Relaxed structures from a DFT study of CH3CH2CHCH adsorbed on Si-terminated PtSi(011) (axes b < a < c)

They can include metastable forms and reference structures, such as a clean host or a free molecule. Learned potentials proposed many of the starting structures, and made any amorphous part.

A slab (C4H7Pt48Si48), relaxed in rev-vdW-DF2 with the first 48 atoms held:
107
Lattice="13.2958 0 0 -5.9615 11.8844 0 0 0 27.5" pbc="T T F"
Si 6.135 1.099 6
Si 12.101 1.52 6
Si 1.321 4.07 6
Si 7.286 4.491 6
Si -3.494 7.041 6
Si 2.472 7.462 6
Si 4.988 10.012 6
Si -2.342 10.433 6
Pt 3.877 0.831 6.859
Pt 8.06 2.352 6.859
Pt -0.938 3.802 6.859
Pt 3.245 5.323 6.859
Pt 7.544 6.773 6.859
Pt -1.569 8.294 6.859
Pt 2.729 9.744 6.859
Pt 6.912 11.265 6.859
Pt 10.164 0.376 7.21
Pt 1.167 1.826 7.21
Pt 5.35 3.347 7.21
Pt 9.648 4.797 7.21
Pt 0.535 6.318 7.21
Pt 4.834 7.768 7.21
Pt -4.279 9.289 7.21
Pt 0.019 10.739 7.21
Si 7.906 0.108 8.069
Si 10.422 2.658 8.069
Si 3.091 3.079 8.069
Si 5.607 5.629 8.069
Si -1.723 6.051 8.069
Si 0.793 8.601 8.069
Si 6.758 9.022 8.069
Si -4.021 11.572 8.069
Si 4.608 0.151 9.099
Si 7.124 2.701 9.099
Si -0.206 3.122 9.099
Si 2.31 5.672 9.099
Si 8.275 6.093 9.099
Si -2.505 8.643 9.099
Si 3.461 9.065 9.099
Si 5.977 11.615 9.099
Pt 0.567 0.984 9.958
Pt 4.866 2.433 9.958
Pt 9.049 3.955 9.958
Pt 0.051 5.405 9.958
Pt 4.234 6.926 9.958
Pt 8.533 8.376 9.958
Pt -0.58 9.897 9.958
Pt 3.719 11.347 9.958
Pt 6.956 0.472 10.26
Pt 11.179 1.969 10.263
Pt 2.127 3.45 10.27
Pt 6.362 4.941 10.266
Pt -2.673 6.413 10.268
Pt 1.548 7.91 10.264
Pt 5.806 9.387 10.264
Pt -3.269 10.878 10.26
Si 2.837 1.301 11.092
Si 8.948 1.638 11.121
Si -1.965 4.268 11.121
Si 4.122 4.624 11.111
Si 6.513 7.245 11.123
Si -0.681 7.578 11.119
Si 1.699 10.213 11.118
Si 7.796 10.553 11.122
Si -0.416 1.218 12.296
Si 5.541 1.635 12.29
Si 8.052 4.192 12.284
Si 0.743 4.598 12.287
Si 3.244 7.173 12.287
Si 9.205 7.573 12.29
Si -1.572 10.121 12.28
Si 4.39 10.561 12.292
Pt 10.547 0.986 13.045
Pt 5.712 3.943 13.032
Pt 10.039 5.387 13.045
Pt 0.918 6.911 13.041
Pt -3.9 9.878 13.036
Pt 0.4 11.337 13.048
Pt 1.567 2.412 13.105
Pt 5.221 8.377 13.051
Pt 3.571 0.414 13.15
Pt 7.841 1.899 13.203
Pt -1.211 3.395 13.197
Pt 3.035 4.889 13.214
Pt 7.245 6.356 13.196
Pt -1.784 7.832 13.201
Pt 2.431 9.339 13.195
Pt 6.696 10.809 13.206
Si 1.304 0.156 14.146
Si 3.822 2.734 14.128
Si 9.793 3.139 14.157
Si -0.983 5.682 14.167
Si 4.967 6.118 14.155
Si 7.488 8.651 14.17
Si 0.155 9.074 14.16
Si 2.67 11.63 14.17
C 4.152 2.336 15.904
H 6.187 2.876 15.906
H 3.309 1.91 16.462
C 5.354 2.466 16.494
H 6.564 1.388 17.843
C 5.703 2.082 17.897
H 4.204 0.542 18.256
H 6.108 2.978 18.405
C 4.581 1.466 18.722
H 3.733 2.159 18.828
H 4.935 1.213 19.73

A slab (C4H7Pt48Si48), relaxed in rev-vdW-DF2 with the first 48 atoms held:
107
Lattice="13.2958 0 0 -5.9615 11.8844 0 0 0 27.5" pbc="T T F"
Si 6.135 1.099 6
Si 12.101 1.52 6
Si 1.321 4.07 6
Si 7.286 4.491 6
Si -3.494 7.041 6
Si 2.472 7.462 6
Si 4.988 10.012 6
Si -2.342 10.433 6
Pt 3.877 0.831 6.859
Pt 8.06 2.352 6.859
Pt -0.938 3.802 6.859
Pt 3.245 5.323 6.859
Pt 7.544 6.773 6.859
Pt -1.569 8.294 6.859
Pt 2.729 9.744 6.859
Pt 6.912 11.265 6.859
Pt 10.164 0.376 7.21
Pt 1.167 1.826 7.21
Pt 5.35 3.347 7.21
Pt 9.648 4.797 7.21
Pt 0.535 6.318 7.21
Pt 4.834 7.768 7.21
Pt -4.279 9.289 7.21
Pt 0.019 10.739 7.21
Si 7.906 0.108 8.069
Si 10.422 2.658 8.069
Si 3.091 3.079 8.069
Si 5.607 5.629 8.069
Si -1.723 6.051 8.069
Si 0.793 8.601 8.069
Si 6.758 9.022 8.069
Si -4.021 11.572 8.069
Si 4.608 0.151 9.099
Si 7.124 2.701 9.099
Si -0.206 3.122 9.099
Si 2.31 5.672 9.099
Si 8.275 6.093 9.099
Si -2.505 8.643 9.099
Si 3.461 9.065 9.099
Si 5.977 11.615 9.099
Pt 0.567 0.984 9.958
Pt 4.866 2.433 9.958
Pt 9.049 3.955 9.958
Pt 0.051 5.405 9.958
Pt 4.234 6.926 9.958
Pt 8.533 8.376 9.958
Pt -0.58 9.897 9.958
Pt 3.719 11.347 9.958
Pt 6.956 0.471 10.268
Pt 11.176 1.968 10.264
Pt 2.139 3.445 10.264
Pt 6.36 4.936 10.261
Pt -2.673 6.414 10.26
Pt 1.55 7.911 10.263
Pt 5.794 9.392 10.27
Pt -3.266 10.884 10.265
Si 2.846 1.303 11.123
Si 8.947 1.636 11.119
Si -1.969 4.271 11.118
Si 4.129 4.611 11.122
Si 6.504 7.244 11.093
Si -0.681 7.58 11.12
Si 1.701 10.21 11.121
Si 7.788 10.566 11.11
Si -0.424 1.232 12.287
Si 5.538 1.631 12.29
Si 8.056 4.18 12.281
Si 0.723 4.619 12.291
Si 3.251 7.16 12.297
Si 9.207 7.577 12.291
Si -1.577 10.134 12.284
Si 4.409 10.541 12.287
Pt 10.546 0.97 13.042
Pt 5.728 3.937 13.036
Pt 10.028 5.396 13.048
Pt 0.918 6.929 13.046
Pt -3.918 9.886 13.03
Pt 0.41 11.33 13.045
Pt 1.553 2.435 13.05
Pt 5.233 8.356 13.106
Pt 3.578 0.415 13.197
Pt 7.844 1.891 13.202
Pt -1.236 3.397 13.196
Pt 3.029 4.867 13.206
Pt 7.238 6.358 13.153
Pt -1.788 7.842 13.201
Pt 2.456 9.337 13.198
Pt 6.701 10.833 13.213
Si 4.971 6.099 14.147
Si 7.487 8.679 14.13
Si 1.299 0.176 14.154
Si 3.821 2.709 14.17
Si 9.783 3.133 14.162
Si -0.996 5.688 14.168
Si 0.163 9.081 14.159
Si 2.683 11.625 14.166
C 7.829 8.3 15.909
H -3.427 8.833 15.888
H 6.997 7.879 16.491
C 9.036 8.437 16.487
H -1.928 7.267 17.348
H 10.094 6.029 17.371
C -2.833 6.933 17.878
C -3.907 8.033 17.881
H 8.489 7.693 18.418
H -3.515 8.912 18.424
H -2.546 6.662 18.904

A slab (C4H7Pt48Si48), relaxed in rev-vdW-DF2 with the first 48 atoms held:
107
Lattice="13.2958 0 0 -5.9615 11.8844 0 0 0 27.5" pbc="T T F"
Si 6.135 1.099 6
Si 12.101 1.52 6
Si 1.321 4.07 6
Si 7.286 4.491 6
Si -3.494 7.041 6
Si 2.472 7.462 6
Si 4.988 10.012 6
Si -2.342 10.433 6
Pt 3.877 0.831 6.859
Pt 8.06 2.352 6.859
Pt -0.938 3.802 6.859
Pt 3.245 5.323 6.859
Pt 7.544 6.773 6.859
Pt -1.569 8.294 6.859
Pt 2.729 9.744 6.859
Pt 6.912 11.265 6.859
Pt 10.164 0.376 7.21
Pt 1.167 1.826 7.21
Pt 5.35 3.347 7.21
Pt 9.648 4.797 7.21
Pt 0.535 6.318 7.21
Pt 4.834 7.768 7.21
Pt -4.279 9.289 7.21
Pt 0.019 10.739 7.21
Si 7.906 0.108 8.069
Si 10.422 2.658 8.069
Si 3.091 3.079 8.069
Si 5.607 5.629 8.069
Si -1.723 6.051 8.069
Si 0.793 8.601 8.069
Si 6.758 9.022 8.069
Si -4.021 11.572 8.069
Si 4.608 0.151 9.099
Si 7.124 2.701 9.099
Si -0.206 3.122 9.099
Si 2.31 5.672 9.099
Si 8.275 6.093 9.099
Si -2.505 8.643 9.099
Si 3.461 9.065 9.099
Si 5.977 11.615 9.099
Pt 0.567 0.984 9.958
Pt 4.866 2.433 9.958
Pt 9.049 3.955 9.958
Pt 0.051 5.405 9.958
Pt 4.234 6.926 9.958
Pt 8.533 8.376 9.958
Pt -0.58 9.897 9.958
Pt 3.719 11.347 9.958
Pt 6.956 0.471 10.268
Pt 11.176 1.968 10.264
Pt 2.139 3.445 10.264
Pt 6.36 4.936 10.261
Pt -2.673 6.414 10.26
Pt 1.55 7.911 10.263
Pt 5.794 9.392 10.27
Pt -3.266 10.884 10.264
Si 2.846 1.303 11.123
Si 8.947 1.635 11.119
Si -1.968 4.271 11.118
Si 4.129 4.611 11.123
Si 6.504 7.243 11.094
Si -0.68 7.58 11.12
Si 1.702 10.21 11.121
Si 7.789 10.566 11.11
Si -0.423 1.23 12.287
Si 5.538 1.631 12.29
Si 8.056 4.18 12.28
Si 0.723 4.619 12.292
Si 3.251 7.16 12.297
Si 9.208 7.576 12.29
Si -1.576 10.134 12.284
Si 4.409 10.54 12.287
Pt 10.547 0.969 13.041
Pt 5.728 3.937 13.036
Pt 10.028 5.395 13.048
Pt 0.919 6.928 13.045
Pt -3.916 9.885 13.025
Pt 0.41 11.33 13.045
Pt 1.554 2.434 13.051
Pt 5.233 8.355 13.107
Pt 3.578 0.414 13.197
Pt 7.844 1.89 13.201
Pt -1.236 3.396 13.195
Pt 3.029 4.867 13.207
Pt 7.239 6.358 13.155
Pt -1.788 7.841 13.202
Pt 2.456 9.337 13.198
Pt 6.702 10.831 13.213
Si 4.971 6.099 14.149
Si 7.49 8.678 14.128
Si 1.3 0.173 14.156
Si 3.821 2.708 14.17
Si 9.784 3.132 14.159
Si -0.996 5.687 14.169
Si 0.164 9.081 14.159
Si 2.684 11.625 14.166
H -3.379 8.673 15.819
C 7.838 8.334 15.915
H 6.984 8.035 16.538
C 9.068 8.39 16.459
H -3.223 7.218 17.908
C -3.879 8.109 17.883
H -2.225 9.533 17.966
H 8.51 7.856 18.455
C -3.137 9.286 18.53
H -3.77 10.184 18.554
H -2.842 9.045 19.561

A slab (C4H7Pt48Si48), relaxed in rev-vdW-DF2 with the first 48 atoms held:
107
Lattice="13.2958 0 0 -5.9615 11.8844 0 0 0 27.5" pbc="T T F"
Si 6.135 1.099 6
Si 12.101 1.52 6
Si 1.321 4.07 6
Si 7.286 4.491 6
Si -3.494 7.041 6
Si 2.472 7.462 6
Si 4.988 10.012 6
Si -2.342 10.433 6
Pt 3.877 0.831 6.859
Pt 8.06 2.352 6.859
Pt -0.938 3.802 6.859
Pt 3.245 5.323 6.859
Pt 7.544 6.773 6.859
Pt -1.569 8.294 6.859
Pt 2.729 9.744 6.859
Pt 6.912 11.265 6.859
Pt 10.164 0.376 7.21
Pt 1.167 1.826 7.21
Pt 5.35 3.347 7.21
Pt 9.648 4.797 7.21
Pt 0.535 6.318 7.21
Pt 4.834 7.768 7.21
Pt -4.279 9.289 7.21
Pt 0.019 10.739 7.21
Si 7.906 0.108 8.069
Si 10.422 2.658 8.069
Si 3.091 3.079 8.069
Si 5.607 5.629 8.069
Si -1.723 6.051 8.069
Si 0.793 8.601 8.069
Si 6.758 9.022 8.069
Si -4.021 11.572 8.069
Si 4.608 0.151 9.099
Si 7.124 2.701 9.099
Si -0.206 3.122 9.099
Si 2.31 5.672 9.099
Si 8.275 6.093 9.099
Si -2.505 8.643 9.099
Si 3.461 9.065 9.099
Si 5.977 11.615 9.099
Pt 0.567 0.984 9.958
Pt 4.866 2.433 9.958
Pt 9.049 3.955 9.958
Pt 0.051 5.405 9.958
Pt 4.234 6.926 9.958
Pt 8.533 8.376 9.958
Pt -0.58 9.897 9.958
Pt 3.719 11.347 9.958
Pt 6.942 0.478 10.266
Pt 11.179 1.97 10.263
Pt 2.14 3.443 10.267
Pt 6.361 4.94 10.265
Pt -2.675 6.415 10.264
Pt 1.546 7.908 10.262
Pt 5.808 9.384 10.261
Pt -3.265 10.883 10.265
Si 2.848 1.299 11.121
Si 8.94 1.65 11.105
Si -1.969 4.274 11.122
Si 4.132 4.607 11.12
Si 6.512 7.243 11.12
Si -0.686 7.582 11.122
Si 1.693 10.213 11.095
Si 7.798 10.552 11.122
Si -0.43 1.223 12.286
Si 5.551 1.629 12.285
Si 8.057 4.204 12.285
Si 0.725 4.604 12.291
Si 3.243 7.152 12.282
Si 9.203 7.589 12.291
Si -1.569 10.129 12.294
Si 4.392 10.552 12.297
Pt 10.527 0.976 13.031
Pt 1.558 2.419 13.046
Pt 5.733 3.939 13.042
Pt 0.916 6.912 13.035
Pt -3.9 9.899 13.045
Pt 10.033 5.405 13.052
Pt 5.21 8.37 13.054
Pt 0.413 11.323 13.087
Pt 3.6 0.423 13.198
Pt 7.847 1.917 13.2
Pt -1.236 3.389 13.197
Pt 3.031 4.86 13.202
Pt 7.243 6.368 13.197
Pt -1.788 7.837 13.205
Pt 2.427 9.335 13.167
Pt 6.693 10.815 13.206
Si 2.666 11.648 14.128
Si 1.31 0.171 14.156
Si 3.83 2.71 14.174
Si 9.778 3.143 14.151
Si -0.992 5.682 14.168
Si 4.969 6.1 14.163
Si 7.484 8.659 14.166
Si 0.153 9.068 14.152
H 6.435 0.333 15.886
C 3.062 11.414 15.928
H 4.063 11.017 16.135
H 7.404 2.512 16.67
C 6.845 0.417 16.906
C 2.264 11.729 16.966
C 6.811 1.886 17.354
H 5.778 2.265 17.356
H 0.223 11.707 17.562
H 2.664 11.587 17.98
H 7.223 2.007 18.367

A slab (C4H7Pt48Si48), relaxed in rev-vdW-DF2 with the first 48 atoms held:
107
Lattice="13.2958 0 0 -5.9615 11.8844 0 0 0 27.5" pbc="T T F"
Si 6.135 1.099 6
Si 12.101 1.52 6
Si 1.321 4.07 6
Si 7.286 4.491 6
Si -3.494 7.041 6
Si 2.472 7.462 6
Si 4.988 10.012 6
Si -2.342 10.433 6
Pt 3.877 0.831 6.859
Pt 8.06 2.352 6.859
Pt -0.938 3.802 6.859
Pt 3.245 5.323 6.859
Pt 7.544 6.773 6.859
Pt -1.569 8.294 6.859
Pt 2.729 9.744 6.859
Pt 6.912 11.265 6.859
Pt 10.164 0.376 7.21
Pt 1.167 1.826 7.21
Pt 5.35 3.347 7.21
Pt 9.648 4.797 7.21
Pt 0.535 6.318 7.21
Pt 4.834 7.768 7.21
Pt -4.279 9.289 7.21
Pt 0.019 10.739 7.21
Si 7.906 0.108 8.069
Si 10.422 2.658 8.069
Si 3.091 3.079 8.069
Si 5.607 5.629 8.069
Si -1.723 6.051 8.069
Si 0.793 8.601 8.069
Si 6.758 9.022 8.069
Si -4.021 11.572 8.069
Si 4.608 0.151 9.099
Si 7.124 2.701 9.099
Si -0.206 3.122 9.099
Si 2.31 5.672 9.099
Si 8.275 6.093 9.099
Si -2.505 8.643 9.099
Si 3.461 9.065 9.099
Si 5.977 11.615 9.099
Pt 0.567 0.984 9.958
Pt 4.866 2.433 9.958
Pt 9.049 3.955 9.958
Pt 0.051 5.405 9.958
Pt 4.234 6.926 9.958
Pt 8.533 8.376 9.958
Pt -0.58 9.897 9.958
Pt 3.719 11.347 9.958
Pt 6.956 0.471 10.26
Pt 11.179 1.969 10.263
Pt 2.127 3.449 10.27
Pt 6.363 4.942 10.264
Pt -2.673 6.413 10.268
Pt 1.547 7.91 10.264
Pt 5.806 9.387 10.264
Pt -3.269 10.878 10.261
Si 2.837 1.301 11.094
Si 8.948 1.638 11.121
Si -1.966 4.268 11.121
Si 4.121 4.624 11.109
Si 6.513 7.245 11.123
Si -0.682 7.578 11.119
Si 1.699 10.213 11.118
Si 7.796 10.553 11.122
Si -0.416 1.218 12.297
Si 5.54 1.634 12.29
Si 8.052 4.192 12.284
Si 0.741 4.598 12.287
Si 3.244 7.173 12.287
Si 9.205 7.574 12.29
Si -1.573 10.123 12.28
Si 4.39 10.561 12.292
Pt 10.547 0.986 13.045
Pt 5.712 3.943 13.026
Pt 10.039 5.388 13.045
Pt 0.918 6.912 13.041
Pt -3.9 9.879 13.036
Pt 0.399 11.338 13.048
Pt 1.565 2.413 13.106
Pt 5.221 8.377 13.05
Pt 3.571 0.416 13.156
Pt 7.841 1.899 13.202
Pt -1.212 3.395 13.198
Pt 3.034 4.889 13.211
Pt 7.245 6.356 13.197
Pt -1.785 7.832 13.201
Pt 2.431 9.339 13.195
Pt 6.696 10.809 13.207
Si 1.304 0.157 14.148
Si 3.822 2.735 14.128
Si 9.792 3.139 14.159
Si -0.984 5.683 14.166
Si 4.967 6.116 14.155
Si 7.488 8.651 14.17
Si 0.155 9.074 14.159
Si 2.671 11.63 14.169
C 4.16 2.408 15.919
H 6.225 2.824 15.851
H 3.308 2.083 16.532
C 5.378 2.515 16.48
C 5.712 2.266 17.915
H 6.414 1.412 17.964
H 7.285 3.778 18.014
H 4.808 1.972 18.47
C 6.376 3.489 18.562
H 5.694 4.351 18.56
H 6.66 3.277 19.602
